Relaxed surfaces of MgB7 (Imma)

Miller indices refer to the conventional cell with roughly a = 6.0 Å, b = 10.5 Å, c = 8.1 Å. A slab's termination, or an adsorbate's site, needn't be the most stable one. Unless it was free, the lattice is the bulk crystal's, which may come from another functional.

A (111) slab (140 B and 20 Mg atoms), relaxed in r2SCAN+rVV10:
160
Lattice="10.0477 0 0 -3.5284 11.4725 0 0 0 24.9853" pbc="T T F"
Mg 3.911 5.666 7.135
B 3.674 2.824 7.354
Mg 0.822 5.672 7.629
B 5.15 2.15 7.73
Mg 0.918 0.451 7.82
B 8.496 1.234 7.848
B 6.781 2.285 7.761
B 0.307 9.449 7.806
B 4.637 9.467 7.825
B 7.354 3.991 7.884
B 5.936 6.6 7.858
B 3.693 1.177 8.053
B -0.349 2.395 8.096
B -1.34 9.781 8.13
B 6.325 9.764 8.102
B -0.989 4.075 8.17
B 6.213 5.137 8.183
B 2.503 7.164 8.164
B -0.644 8.151 8.156
B 2.88 3.891 8.289
B 5.616 8.142 8.293
Mg -1.883 6.219 8.359
B 4.896 11.054 8.367
B 2.52 2.232 8.518
B 0.049 11.001 8.473
B 1.131 8.192 8.633
B 8.103 2.684 8.675
B 3.839 8.248 8.692
B 1.576 9.988 8.883
B 3.369 10.03 8.869
B 4.128 2.529 9.094
B 2.582 5.316 9.115
B 1.015 2.201 9.27
B -1.672 8.805 9.545
B 6.616 8.858 9.612
B 6.182 10.6 9.642
Mg 5.881 0.844 9.658
B -1.232 10.585 9.746
B -0.493 4.703 9.784
B 5.608 4.94 9.842
B -0.185 7.807 9.888
B 5.157 7.927 10.077
B 4.409 10.789 10.131
B 1 0.109 10.211
B 1.192 5.067 10.233
Mg 9.305 1.365 10.263
B 3.911 5.162 10.297
Mg 2.613 7.085 10.341
B 1.119 8.995 10.321
B 0.474 10.664 10.256
B 7.481 2.6 10.361
B 4.555 3.528 10.386
B 3.84 9.122 10.414
B 0.594 3.41 10.482
B -0.151 6.244 10.632
B 5.186 6.372 10.832
B -0.57 9.306 10.812
Mg 2.64 1.61 10.919
B 6.215 3.626 10.923
B 5.491 9.494 10.87
B 8.911 3.597 10.99
B -1.6 5.313 11.144
B 7.512 0.606 11.24
B 6.658 5.366 11.207
B 2.485 8.914 11.477
B 1.639 4.129 11.747
B 3.444 4.135 11.701
B 1.169 5.86 11.847
Mg 7.458 7.73 11.808
B 0.563 0.152 11.913
B 0.964 11.455 11.871
B 3.881 5.887 12.003
B 4.887 3.144 12.078
B 0.166 3.182 12.237
B 6.169 0.36 12.323
B 8.881 0.418 12.4
B -0.56 6.032 12.385
B 5.979 10.22 12.426
Mg 7.536 2.367 12.493
B 2.514 6.842 12.492
Mg 0.748 8.103 12.493
B -1.019 9.365 12.493
B 6.191 4.316 12.585
B 5.564 5.986 12.559
B 2.055 10.174 12.6
B 4.858 1.552 12.748
B -1.146 4.374 12.662
B 0.136 1.59 12.908
B -2.386 10.32 12.982
B 4.461 4.582 13.073
B 0.532 4.751 13.114
B 0.326 10.347 13.138
B 3.385 0.604 13.239
Mg 4.085 8.476 13.177
B 1.58 0.599 13.284
B -0.99 7.293 13.509
B 7.56 4.128 13.745
B 4.885 10.84 13.778
B 3.095 10.893 13.841
B 6.161 1.136 13.995
B 8.856 1.108 14.062
Mg 2.384 3.124 14.066
B 6.052 6.712 14.115
B 2.065 6.9 14.173
B 6.357 9.834 14.154
B 1.647 9.962 14.353
B 4.43 1.324 14.504
B 0.468 1.206 14.6
B 7.59 2.133 14.624
B 7.703 7.084 14.572
Mg -1.118 9.121 14.645
Mg 5.766 3.368 14.722
B 1.021 5.542 14.729
B 0.376 7.211 14.664
B -2.416 11.044 14.688
B 4.024 4.625 14.775
B 0.303 11.139 14.752
B 7.134 5.418 14.854
B 6.386 8.279 14.908
B 1.681 8.4 15.098
B 5.936 11.266 15.143
B 5.517 0.03 15.201
B 2.728 5.621 15.239
Mg -0.858 3.89 15.327
B 5.361 5.606 15.343
B 4.927 7.348 15.373
B 3.168 7.401 15.44
B 4.009 2.533 15.715
B 0.896 2.205 15.891
B -1.087 10.89 15.87
B -1.873 6.176 16.116
B -0.081 6.218 16.102
B 6.969 2.05 16.31
B -2.343 7.958 16.293
B 0.364 8.014 16.353
B 2.504 2.502 16.467
B 1.446 5.205 16.512
B 6.647 5.152 16.618
Mg 3.379 9.988 16.627
B 2.144 0.843 16.696
B 5.928 8.064 16.692
B 6.013 0.659 16.815
B 2.14 8.055 16.829
B -1.007 9.042 16.821
B 5.33 11.069 16.803
B 5.372 2.339 16.889
B 1.331 3.557 16.932
B 2.836 6.425 16.856
B 5.219 6.442 16.883
B 7.717 0.742 17.101
B 6.575 3.5 17.137
B 5.607 9.606 17.127
B 8.29 2.448 17.224
Mg 4.106 4.283 17.166
B 6.906 6.739 17.16
B 1.188 6.758 17.179
B -0.126 2.584 17.255
Mg 0.673 10.534 17.357
B 1.35 1.909 17.632
Mg -2.415 10.541 17.85

A (121) slab (84 B and 12 Mg atoms), relaxed in r2SCAN+rVV10 with the first 38 atoms held:
96
Lattice="7.2383 0 0 -2.0759 9.8309 0 0 0 24.7834" pbc="T T F"
B 3.399 6.886 10.37
B 4.174 8.434 10.566
Mg 2.581 4.915 10.728
B 4.783 5.791 10.689
B 0.379 4.04 10.768
B 0.989 1.397 10.891
B 1.764 2.945 11.087
B 6.401 1.473 11.153
Mg 3.714 1.684 11.207
B 6.079 3.24 11.206
B 0.355 5.803 11.206
B -0.476 9.642 11.403
B 3.804 9.707 11.816
B 1.771 6.542 11.901
B 5.341 8.694 11.933
B 5.063 4.513 11.988
B -1.221 6.065 11.994
B 0.221 0.64 12.309
B -0.397 4.524 12.305
Mg 3.806 6.977 12.493
B 2.228 3.484 12.677
B 0.77 9.43 12.681
B 1.594 7.889 12.992
B 2.548 9.442 12.997
B 2.271 5.26 13.053
B -1.398 7.412 13.084
B 3.807 4.247 13.17
B 0.849 4.312 13.583
B 3.609 0.883 13.779
Mg 5.973 2.44 13.779
B 3.286 2.651 13.833
B 0.018 8.152 13.779
B 0.685 1.178 13.899
B 1.46 2.726 14.094
B 2.07 0.083 14.218
B 2.828 8.163 14.297
Mg 5.03 9.039 14.257
B 3.438 5.52 14.42
Mg 0.055 0.895 6.977
B 3.664 0.763 7.362
B 3.002 9.686 7.406
B 4.066 7.148 7.588
B 4.379 8.693 7.582
B 5.076 1.563 7.833
Mg -0.816 7.139 7.814
B 1.58 7.242 7.885
B 1.509 8.936 7.912
B 4.314 5.613 7.991
B 2.903 4.737 8.337
B 1.371 5.645 8.257
B 6.46 2.364 8.422
Mg 1.307 3.124 8.521
B 3.578 1.872 8.627
B 2.656 0.348 8.679
B 2.871 6.489 8.767
B 4.364 0.301 9.045
B 4.987 9.224 9.15
B 5.553 5.297 9.193
B 6.378 3.759 9.444
B -0.145 1.141 9.514
B 3.333 3.316 9.493
B 0.093 5.309 9.461
B 1.335 0.135 9.672
B 5.701 0.185 10.091
B 4.791 4.03 10.227
B -0.916 6.582 10.281
Mg 1.414 8.153 10.319
B -1.245 8.35 10.316
B 4.243 7.018 14.549
B 1.622 5.612 14.636
Mg -0.951 5.822 14.611
B 1.275 7.357 14.678
B 4.837 0.032 14.811
B 4.034 3.956 15.015
B 1.152 4.05 15.341
B 3.244 0.243 15.522
B 2.558 3.086 15.549
B 0.202 8.618 15.494
B 6.112 0.783 15.765
B 2.014 8.538 15.82
B 2.688 4.893 15.855
B 4.675 7.245 16.203
B 3.28 1.757 16.255
B 5.433 3.85 16.279
Mg 1.079 0.945 16.437
B 6.408 2.386 16.409
B 4.809 2.226 16.464
B -0.001 3.763 16.504
B -1.104 8.298 16.656
B 4.585 9.005 16.818
B -0.783 5.094 17.048
B -1.088 6.663 17.009
B 3.187 7.888 16.977
B 3.378 6.12 17.063
Mg 1.176 6.567 17.067
B 4.873 5.537 17.226

A (110) slab (112 B and 16 Mg atoms), relaxed in r2SCAN+rVV10 with the first 50 atoms held:
128
Lattice="7.2383 0 0 -1.8114 13.4209 0 0 0 24.6122" pbc="T T F"
B 6.401 1.029 10.406
B 1.876 7.74 10.406
Mg 3.714 1.18 10.563
Mg -0.811 7.891 10.563
B 5.56 5.343 10.72
B 1.035 12.053 10.72
B 4.807 3.678 10.982
B 0.099 5.186 10.996
B 2.935 6.423 10.951
B 0.283 10.388 10.982
B 2.813 11.896 10.996
B -1.59 13.134 10.951
B 1.764 2.316 11.124
B 4.477 9.027 11.124
B 6.079 2.505 11.381
B 0.379 3.416 11.429
B 1.554 9.215 11.381
B 3.093 10.126 11.429
Mg 2.581 4.181 11.855
Mg 5.295 10.891 11.855
B 4.783 4.946 12.282
B 6.322 5.857 12.33
B 0.258 11.657 12.282
B 1.797 12.567 12.33
B 3.399 6.045 12.587
B -1.126 12.756 12.587
B 5.063 3.176 12.715
B 0.355 4.684 12.729
B 0.538 9.886 12.715
B 3.068 11.395 12.729
B 2.228 1.938 12.76
B 4.941 8.649 12.76
B -0.397 3.019 12.991
B 2.316 9.729 12.991
Mg 5.973 0.471 13.148
Mg 1.449 7.181 13.148
B 3.286 0.622 13.305
B 5.999 7.332 13.305
B 6.017 4.493 13.536
B 1.492 11.204 13.536
B 1.46 0.549 13.567
B 3.807 2.329 13.581
B 4.174 7.259 13.567
B -0.718 9.039 13.581
B 1.771 4.948 13.709
B 4.484 11.658 13.709
B 0.849 2.167 13.966
B 2.271 3.252 14.014
B 3.563 8.877 13.966
B 4.984 9.962 14.014
Mg 5.875 5.805 7.318
Mg 1.35 12.515 7.318
B 4.127 4.115 7.524
B -0.398 10.825 7.524
B 5.11 2.853 7.574
B 0.585 9.564 7.574
B 7.064 0.196 7.877
B 4.449 1.306 7.887
B 2.821 1.363 7.867
B 2.539 6.907 7.877
B -0.076 8.016 7.887
B 5.535 8.073 7.867
B 0.378 4.569 7.987
B 3.091 11.279 7.987
B 3.527 5.555 8.2
B -0.998 12.265 8.2
B 1.378 0.63 8.416
B 6.654 3.333 8.411
B 1.682 5.534 8.448
B 4.092 7.341 8.416
B 2.129 10.043 8.411
B 4.396 12.245 8.448
B 3.646 2.734 8.478
B -0.879 9.444 8.478
B 5.667 0.495 8.783
B -0.173 1.594 8.822
B 1.142 7.206 8.783
B 2.541 8.304 8.822
Mg 1.552 3.078 8.986
Mg 4.265 9.788 8.986
B 2.862 5.072 9.765
B 4.312 6.16 9.788
B 5.575 11.783 9.765
B -0.213 12.87 9.788
B 3.368 3.395 10.071
B -1.157 10.105 10.071
B 0.987 1.097 10.168
B 6.421 3.885 10.163
B 1.348 6.035 10.177
B 3.7 7.808 10.168
B 1.896 10.596 10.163
B 4.062 12.746 10.177
Mg 3.756 5.045 14.413
Mg -0.768 11.756 14.413
B 2.575 0.058 14.829
B 5.288 6.768 14.829
B 4.064 1.126 14.899
B -0.461 7.836 14.899
B 1.057 0.994 15.31
B 1.587 5.526 15.299
B 3.771 7.705 15.31
B 4.301 12.236 15.299
B 3.472 2.782 15.379
B 5.716 5.112 15.376
B -1.053 9.492 15.379
B 1.192 11.823 15.376
B 1.626 2.705 15.593
B 4.339 9.415 15.593
B 5.337 0.271 15.824
B 0.812 6.982 15.824
B 6.999 0.123 16.144
B 2.66 1.332 16.065
Mg 6.363 2.84 16.099
B 2.474 6.833 16.144
B 5.374 8.042 16.065
Mg 1.838 9.551 16.099
B 0.071 5.25 16.166
B -0.836 6.663 16.241
B 2.784 11.961 16.166
B 1.878 13.374 16.241
B 4.231 4.124 16.251
B -0.294 10.834 16.251
B 1.24 4.168 16.474
B 3.953 10.879 16.474
B 2.74 5.025 16.572
B 5.453 11.736 16.572
Mg 4.402 6.213 17.368
Mg -0.123 12.924 17.368

A (231) slab (140 B and 20 Mg atoms), relaxed in r2SCAN+rVV10:
160
Lattice="7.2383 0 0 0.6375 15.9343 0 0 0 25.1047" pbc="T T F"
B 5.621 7.248 7.621
B 2.441 0.784 7.723
Mg 0.151 1.558 7.711
B 7.025 12.392 7.775
B 6.81 13.958 7.753
Mg 2.001 14.22 7.844
B 2.584 6.062 7.875
B 7.067 6.915 7.888
B 6.784 8.586 7.861
Mg 3.946 9.772 7.906
B 5.624 11.451 7.908
B 1.408 8.961 7.983
B 4.103 12.37 8.109
B 5.125 0.673 8.15
B 4.121 6.773 8.227
B 4.36 14.009 8.174
B 7.056 15.473 8.184
B 2.325 2.37 8.339
B 3.913 3.215 8.294
B 2.53 7.67 8.276
B 0.959 3.481 8.445
Mg 6.14 4.748 8.396
B 4.224 15.686 8.442
B 3.615 4.939 8.557
B 1.199 6.558 8.672
B 6.063 9.871 8.759
B 5.653 13.093 8.794
B 5.166 2.262 8.885
B 1.77 4.914 8.854
B 1.766 10.356 8.908
B 0.986 11.913 8.958
B 2.789 11.814 9.201
B 2.631 0.867 9.471
B 6.653 2.841 9.642
B 3.7 7.706 9.72
B 7.451 10.458 9.726
B 4.404 0.807 9.757
B 3.594 2.335 9.787
B 7.673 15.7 9.82
B 4.321 6.023 9.909
B 1.891 7.681 9.99
B 2.921 4.945 10.225
Mg 6.269 7.855 10.184
B 4.445 9.193 10.153
B 3.057 10.285 10.174
Mg 5.222 11.232 10.237
B 1.368 5.97 10.328
B 1.78 12.883 10.291
B 1.515 9.411 10.434
B 1.363 0.362 10.505
Mg 1.428 3.029 10.453
B 6.114 13.195 10.497
B 7.091 1.367 10.555
B 7.473 12.033 10.564
Mg 4.129 14.405 10.676
B 1.47 14.587 10.761
B 5.674 0.349 10.897
B 2.943 6.609 10.917
B 6.409 3.949 11.033
B 3.051 11.899 11.018
B 6.903 14.622 11.046
B 3.437 3.462 11.075
B 5.57 5.519 11.101
B 7.343 5.464 11.409
B 0.515 10.466 11.51
B 2.3 10.41 11.803
B 4.832 4.039 11.891
B 4.932 9.332 11.875
B 1.488 11.98 11.87
B 4.477 12.471 11.863
B 0.99 1.312 12.004
B 2.236 15.597 12.137
B 6.423 1.347 12.243
Mg 3.732 1.485 12.316
B 0.378 3.94 12.397
B 0.822 14.559 12.44
B 1.753 2.782 12.539
B 6.315 6.529 12.463
B 6.538 15.583 12.533
B 6.085 3.058 12.642
Mg 2.581 4.793 12.552
B 3.41 6.805 12.566
B 6.5 9.938 12.572
Mg 6.519 12.761 12.552
B 4.784 5.647 12.708
B 4.978 10.962 12.664
Mg 1.431 8.102 12.789
B 5.978 8.24 12.861
B 3.564 9.924 12.968
B 4.172 8.275 13.101
B 0.23 0.254 13.229
B 0.33 5.547 13.214
B 1.323 13.05 13.242
B 4.312 13.541 13.235
B 3.5 15.111 13.302
B 5.285 15.055 13.595
B 5.057 4.123 13.696
B 6.831 4.068 14.004
B 1.725 6.125 14.029
B 5.991 5.638 14.072
B 6.136 10.899 14.058
B 2.749 13.622 14.087
B 2.22 2.978 14.188
B 6.727 9.238 14.207
B 4.33 10.934 14.344
Mg 1.671 11.116 14.429
B 5.565 13.488 14.541
B 5.31 8.219 14.55
B 3.799 9.224 14.6
B 6.925 12.326 14.608
B 3.647 0.176 14.67
Mg 3.735 6.557 14.652
B 3.795 3.616 14.777
B 4.019 12.638 14.813
Mg 6.131 1.731 14.92
B 2.241 4.642 14.88
Mg 0.578 14.289 14.868
B 2.743 15.236 14.93
B 0.718 0.394 14.952
B 3.271 1.906 15.115
B 0.841 3.564 15.196
B 1.568 7.252 15.318
B 0.758 8.78 15.348
B 5.366 9.821 15.285
B 1.463 1.881 15.384
B 5.588 15.063 15.379
B 5.748 6.746 15.463
B 2.532 8.72 15.634
B 3.011 13.707 15.904
B 4.814 13.608 16.147
B 7.235 7.325 16.22
B 4.034 15.165 16.197
B 3.392 4.672 16.251
B 7.385 12.428 16.311
B 6.975 15.65 16.346
B 3.963 3.029 16.433
B 1.548 4.648 16.548
Mg 6.261 4.839 16.709
B 4.204 6.106 16.659
B 1.576 9.835 16.663
B 2.633 1.916 16.828
B 1.249 6.371 16.811
B 2.838 7.217 16.766
B 1.041 2.814 16.878
B 5.982 10.048 16.92
B 1.44 11.512 16.931
B 7.276 8.914 16.955
B 1.697 13.151 16.996
B 3.754 0.626 17.122
B 5.616 1.001 17.244
B 5.333 2.672 17.216
B 2.578 3.525 17.23
B 7.414 14.07 17.197
Mg 1.854 15.749 17.198
Mg 3.799 11.301 17.261
B 6.013 13.129 17.329
Mg 5.011 8.028 17.393
B 2.722 8.803 17.381
B 6.228 11.563 17.351
B 6.779 2.339 17.484

A (110) slab (112 B and 16 Mg atoms), relaxed in r2SCAN+rVV10:
128
Lattice="7.2383 0 0 -1.8114 13.4209 0 0 0 24.6599" pbc="T T F"
Mg 1.084 3.906 6.919
B 2.932 5.205 7.622
B 5.61 11.919 7.632
B 4.327 6.221 7.81
B -0.233 12.933 7.754
B 3.23 3.526 8.013
B -1.328 10.234 8.012
B 6.379 3.82 8.07
B 1.34 6.105 8.092
B 4.069 12.822 8.1
Mg 3.741 0.975 8.217
B 1.292 1.031 8.253
Mg -0.829 7.672 8.28
B 3.987 7.749 8.298
B 1.801 10.618 8.358
B 1.659 7.641 8.547
B 6.169 0.939 8.555
B 5.547 5.293 8.634
B 0.983 12.054 8.646
B 1.886 2.458 8.829
B 4.782 3.671 8.832
B 4.592 9.199 8.795
B 0.209 10.371 8.848
B 0.082 5.174 8.885
B 2.89 6.545 8.878
B 2.808 11.905 8.878
B -1.617 13.262 8.9
B 3.107 10.092 9.244
B 6.06 2.491 9.263
B 0.367 3.387 9.264
B 1.529 9.175 9.279
Mg 5.134 11.099 9.731
Mg 2.468 4.345 9.778
B 4.784 4.921 10.179
B 6.316 5.823 10.242
B 0.222 11.638 10.203
B 1.774 12.548 10.241
B 3.473 6.099 10.48
B -1.089 12.793 10.521
B 2.264 1.953 10.62
B 5.056 3.148 10.597
B 0.338 4.669 10.634
B 4.98 8.666 10.619
B 0.524 9.852 10.612
B 3.045 11.393 10.631
B -0.382 2.998 10.861
B 2.334 9.71 10.858
Mg 5.941 0.469 11.023
Mg 1.404 7.134 11.047
B 3.287 0.616 11.198
B 6.007 7.323 11.201
B 6.017 4.456 11.409
B 1.478 11.16 11.394
B 1.482 0.559 11.471
B 3.816 2.314 11.469
B 4.204 7.273 11.463
B -0.71 9.023 11.48
B 4.454 11.662 11.637
B 1.723 4.926 11.66
B 0.859 2.163 11.825
B 3.576 8.877 11.82
B 2.274 3.241 11.889
B 4.987 9.966 11.882
Mg 3.813 5.001 12.309
Mg -0.727 11.722 12.351
B 2.624 0.061 12.771
B 4.039 1.14 12.835
B 5.338 6.757 12.778
B -0.49 7.847 12.84
B 5.871 5.061 13.023
B 1.363 11.798 12.999
B 1.082 0.988 13.191
B 3.416 2.743 13.189
B 3.796 7.701 13.18
B -1.118 9.451 13.197
B 1.608 5.564 13.266
B 4.308 12.267 13.251
B 1.611 2.686 13.462
B 4.318 9.4 13.459
Mg 6.195 2.834 13.637
Mg 1.682 9.59 13.613
B 5.28 0.304 13.799
B 0.752 7.014 13.802
B 2.634 1.35 14.04
B 0.041 5.331 14.029
B 2.563 6.872 14.048
B 5.345 8.057 14.041
B 2.748 12.055 14.026
B 7.08 0.154 14.063
B 4.176 3.93 14.139
B -0.387 10.625 14.18
B 1.312 4.176 14.419
B 4.008 10.901 14.418
B 2.864 5.086 14.457
B 5.541 11.802 14.481
Mg 5.191 5.625 14.928
Mg 0.619 12.379 14.882
B 6.076 0.812 15.397
B -0.021 6.631 15.416
B 1.557 7.549 15.381
B 2.72 13.337 15.396
B 3.012 0.844 15.831
B 4.703 3.462 15.76
B 0.278 4.819 15.781
B 2.877 6.352 15.812
B 0.197 10.178 15.782
B 3.004 11.55 15.775
B -1.695 13.053 15.828
B 5.733 7.525 15.865
B 2.103 4.669 16.014
B 4.778 11.43 16.026
B 5.968 2.364 16.105
B 1.427 9.083 16.113
B 1.286 6.105 16.302
Mg 1.157 2.328 16.443
B 3.606 2.272 16.407
B -0.901 8.974 16.362
Mg 3.916 9.052 16.38
B 6.256 3.901 16.56
B 4.415 6.49 16.648
B 1.747 10.619 16.568
B 3.946 12.904 16.589
B -0.143 13.197 16.647
B -1.241 10.503 16.85
B 3.319 3.791 16.906
B 4.715 4.805 17.028
B 0.154 11.519 17.037
Mg 2.003 12.818 17.741

A (103) slab (140 B and 20 Mg atoms), relaxed in r2SCAN+rVV10 with the first 56 atoms held:
160
Lattice="10.4219 0 0 5.211 9.8053 0 0 0 26.558" pbc="T T F"
Mg 7.816 3.233 11.075
B 6.071 4.835 11.146
B 9.562 4.835 11.146
B 4.545 5.722 11.433
B 11.088 5.722 11.433
B 11.236 9.657 11.367
B 14.819 9.657 11.367
B 4.545 2.431 11.482
B 11.088 2.431 11.482
B 6.686 7.749 11.926
B 8.947 7.749 11.926
B 6.025 9.358 12.026
B 9.608 9.358 12.026
B 1.733 1.123 12.124
B 3.478 1.123 12.124
Mg 13.027 7.682 12.075
Mg 7.816 5.944 12.304
B 6.944 0.96 12.484
B 8.689 0.96 12.484
Mg 2.605 4.206 12.533
B 6.025 2.53 12.581
B 9.608 2.53 12.581
B 6.686 4.139 12.681
B 8.947 4.139 12.681
B 11.088 9.457 13.125
B 14.967 9.457 13.125
B 4.397 2.232 13.24
B 11.236 2.232 13.24
B 4.545 6.166 13.175
B 11.088 6.166 13.175
B 6.071 7.054 13.461
B 9.562 7.054 13.461
Mg 7.816 8.656 13.532
B 0.86 0.453 13.603
B 4.351 0.453 13.603
B 6.025 5.275 13.825
B 9.608 5.275 13.825
B 5.877 1.34 13.89
B 9.756 1.34 13.89
B 4.545 7.855 13.94
B 11.088 7.855 13.94
B 3.736 3.368 14.384
B 11.897 3.368 14.384
Mg 7.816 3.3 14.532
B 4.397 4.976 14.483
B 11.236 4.976 14.483
B 12.155 6.547 14.581
B 13.9 6.547 14.581
Mg 2.605 1.562 14.761
B 6.944 6.383 14.941
B 8.689 6.383 14.941
B 6.025 7.954 15.039
B 9.608 7.954 15.039
Mg 13.027 9.63 14.99
B 6.686 9.562 15.138
B 8.947 9.562 15.138
Mg 13.027 5.004 7.316
B 7.006 0.136 7.544
B 8.627 0.136 7.544
Mg 7.816 7.118 7.514
Mg 7.816 3.774 7.834
B 0.872 1.586 7.929
B 4.339 1.586 7.929
B 7.022 9.514 7.895
B 8.611 9.514 7.895
B 1.748 2.976 7.961
B 3.463 2.976 7.961
Mg 13.027 7.708 8.22
B 5.961 1.2 8.285
B 9.672 1.2 8.285
B 5.848 5.221 8.303
B 9.784 5.221 8.303
B 5.906 8.421 8.295
B 9.727 8.421 8.295
B 4.326 5.972 8.582
B 11.307 5.972 8.582
B 11.231 9.197 8.689
B 14.824 9.197 8.689
B 4.378 4.233 8.848
B 11.255 4.233 8.848
B 0.664 0.285 9.035
B 4.547 0.285 9.035
B 5.78 6.844 9.042
B 9.853 6.844 9.042
B 6.699 2.372 9.418
B 8.933 2.372 9.418
B 6.013 3.956 9.553
B 9.62 3.956 9.553
B 6.927 5.559 9.701
B 8.706 5.559 9.701
Mg 7.816 0.551 9.84
Mg 2.605 1.91 9.831
B 3.465 5.306 10.04
B 12.168 5.306 10.04
B 4.326 6.916 10.126
B 11.307 6.916 10.126
Mg 7.816 8.611 10.137
B 12.027 8.482 10.219
B 14.028 8.482 10.219
B 0.633 0.75 10.747
B 4.578 0.75 10.747
B 4.544 4.015 10.651
B 11.089 4.015 10.651
B 5.984 6.638 10.801
B 9.649 6.638 10.801
B 6.075 1.643 10.997
B 9.558 1.643 10.997
B 5.884 1.795 15.624
B 9.749 1.795 15.624
B 5.858 5.079 15.567
B 9.775 5.079 15.567
B 4.367 7.654 15.708
B 11.266 7.654 15.708
B 4.354 2.658 15.927
B 11.278 2.658 15.927
Mg 2.605 4.28 16.001
B 4.341 5.887 16.077
B 11.292 5.887 16.077
B 0.775 0.882 16.27
B 4.436 0.882 16.27
B 5.852 6.768 16.301
B 9.781 6.768 16.301
B 5.869 3.506 16.374
B 9.764 3.506 16.374
B 6.129 0.587 16.916
B 9.503 0.587 16.916
B 6.978 2.225 16.94
B 8.655 2.225 16.94
B 11.99 8.793 16.871
B 14.064 8.793 16.871
Mg 7.816 8.908 17.205
Mg 7.816 5.787 17.34
B 1.721 1.952 17.414
B 3.49 1.952 17.414
Mg 13.027 6.961 17.431
B 4.399 3.559 17.503
B 11.234 3.559 17.503
B 3.663 5.094 17.71
B 11.97 5.094 17.71
B 5.959 7.2 18.014
B 9.674 7.2 18.014
B 0.538 0.662 18.059
B 4.673 0.662 18.059
B 6.111 3.259 18.148
B 9.522 3.259 18.148
B 6.238 1.547 18.398
B 9.395 1.547 18.398
B 4.386 7.978 18.376
B 11.246 7.978 18.376
B 4.758 2.281 18.538
B 10.874 2.281 18.538
B 5.727 8.836 18.534
B 9.906 8.836 18.534
B 4.498 6.333 18.581
B 11.135 6.333 18.581
Mg 13.027 9.529 18.92
B 6.001 5.701 18.988
B 9.632 5.701 18.988
B 6.989 4.451 19.13
B 8.644 4.451 19.13

A (103) slab (140 B and 20 Mg atoms), relaxed in r2SCAN+rVV10 with the first 57 atoms held:
160
Lattice="10.4219 0 0 5.211 9.8053 0 0 0 26.4268" pbc="T T F"
B 11.236 9.657 11.138
B 14.819 9.657 11.138
B 4.545 5.722 11.204
B 11.088 5.722 11.204
B 4.545 2.431 11.254
B 11.088 2.431 11.254
B 6.686 7.749 11.697
B 8.947 7.749 11.697
Mg 13.027 7.682 11.846
B 6.025 9.358 11.797
B 9.608 9.358 11.797
B 1.733 1.123 11.895
B 3.478 1.123 11.895
Mg 7.816 5.944 12.075
B 6.944 0.96 12.255
B 8.689 0.96 12.255
Mg 2.605 4.206 12.304
B 6.025 2.53 12.352
B 9.608 2.53 12.352
B 6.686 4.139 12.452
B 8.947 4.139 12.452
B 4.545 6.166 12.946
B 11.088 6.166 12.946
B 11.088 9.457 12.896
B 14.967 9.457 12.896
B 4.397 2.232 13.011
B 11.236 2.232 13.011
B 6.071 7.054 13.232
B 9.562 7.054 13.232
Mg 7.816 8.656 13.303
B 0.86 0.453 13.374
B 4.351 0.453 13.374
B 6.025 5.275 13.596
B 9.608 5.275 13.596
B 5.877 1.34 13.661
B 9.756 1.34 13.661
B 4.545 7.855 13.711
B 11.088 7.855 13.711
B 3.736 3.368 14.155
B 11.897 3.368 14.155
Mg 7.816 3.3 14.303
B 4.397 4.976 14.254
B 11.236 4.976 14.254
B 12.155 6.547 14.352
B 13.9 6.547 14.352
Mg 2.605 1.562 14.532
B 6.944 6.383 14.712
B 8.689 6.383 14.712
B 6.025 7.954 14.81
B 9.608 7.954 14.81
Mg 13.027 9.63 14.761
B 6.686 9.562 14.909
B 8.947 9.562 14.909
B 5.877 1.784 15.403
B 9.756 1.784 15.403
B 5.877 5.075 15.353
B 9.756 5.075 15.353
Mg 13.027 4.989 7.071
Mg 7.816 3.773 7.647
B 4.506 1.739 7.724
B 11.127 1.739 7.724
B 1.762 2.975 7.772
B 3.449 2.975 7.772
B 7.06 9.473 7.872
B 8.573 9.473 7.872
Mg 13.027 7.804 7.971
B 5.995 1.177 8.147
B 9.638 1.177 8.147
B 5.778 5.201 8.123
B 9.855 5.201 8.123
B 5.742 8.471 8.161
B 9.891 8.471 8.161
B 4.298 5.964 8.392
B 11.335 5.964 8.392
B 11.281 9.303 8.482
B 14.774 9.303 8.482
B 4.355 4.235 8.656
B 11.278 4.235 8.656
B 0.623 0.326 8.837
B 4.588 0.326 8.837
B 5.752 6.836 8.773
B 9.881 6.836 8.773
B 6.67 2.368 9.205
B 8.963 2.368 9.205
B 6.001 3.957 9.334
B 9.632 3.957 9.334
Mg 7.816 0.542 9.427
Mg 2.605 1.526 9.399
B 6.922 5.565 9.442
B 8.711 5.565 9.442
Mg 7.816 8.014 9.629
B 3.454 5.295 9.844
B 12.179 5.295 9.844
B 4.306 6.922 9.902
B 11.327 6.922 9.902
B 12.022 8.502 9.976
B 14.033 8.502 9.976
B 4.538 4.011 10.449
B 11.094 4.011 10.449
B 0.634 0.757 10.541
B 4.577 0.757 10.541
B 5.974 6.639 10.566
B 9.659 6.639 10.566
B 6.082 1.633 10.783
B 9.551 1.633 10.783
Mg 7.816 3.215 10.856
B 6.058 4.853 10.907
B 9.575 4.853 10.907
B 4.38 7.655 15.503
B 11.253 7.655 15.503
B 4.359 2.647 15.702
B 11.274 2.647 15.702
Mg 2.605 4.283 15.734
B 4.344 5.873 15.843
B 11.289 5.873 15.843
B 0.761 0.863 16.047
B 4.45 0.863 16.047
B 5.858 6.752 16.071
B 9.775 6.752 16.071
B 5.878 3.499 16.153
B 9.755 3.499 16.153
B 12.045 8.817 16.641
B 14.01 8.817 16.641
B 6.136 0.591 16.699
B 9.497 0.591 16.699
B 6.975 2.227 16.739
B 8.658 2.227 16.739
Mg 7.816 9.27 17.02
B 1.704 1.937 17.178
B 3.507 1.937 17.178
Mg 7.816 5.885 17.168
Mg 13.027 6.973 17.245
B 4.423 3.543 17.264
B 11.21 3.543 17.264
B 3.701 5.11 17.41
B 11.932 5.11 17.41
B 0.515 0.657 17.847
B 4.696 0.657 17.847
B 5.919 7.157 17.766
B 9.714 7.157 17.766
B 6.087 3.267 17.935
B 9.546 3.267 17.935
B 4.413 8.023 18.05
B 11.22 8.023 18.05
B 6.171 1.566 18.175
B 9.462 1.566 18.175
B 4.483 6.294 18.365
B 11.15 6.294 18.365
B 4.697 2.305 18.461
B 10.936 2.305 18.461
B 5.805 8.834 18.508
B 9.827 8.834 18.508
Mg 13.027 9.576 18.664
B 5.996 5.747 18.82
B 9.637 5.747 18.82
Mg 2.605 3.668 18.942
B 6.983 4.466 18.9
B 8.65 4.466 18.9
B 7.034 7.848 18.92
B 8.599 7.848 18.92
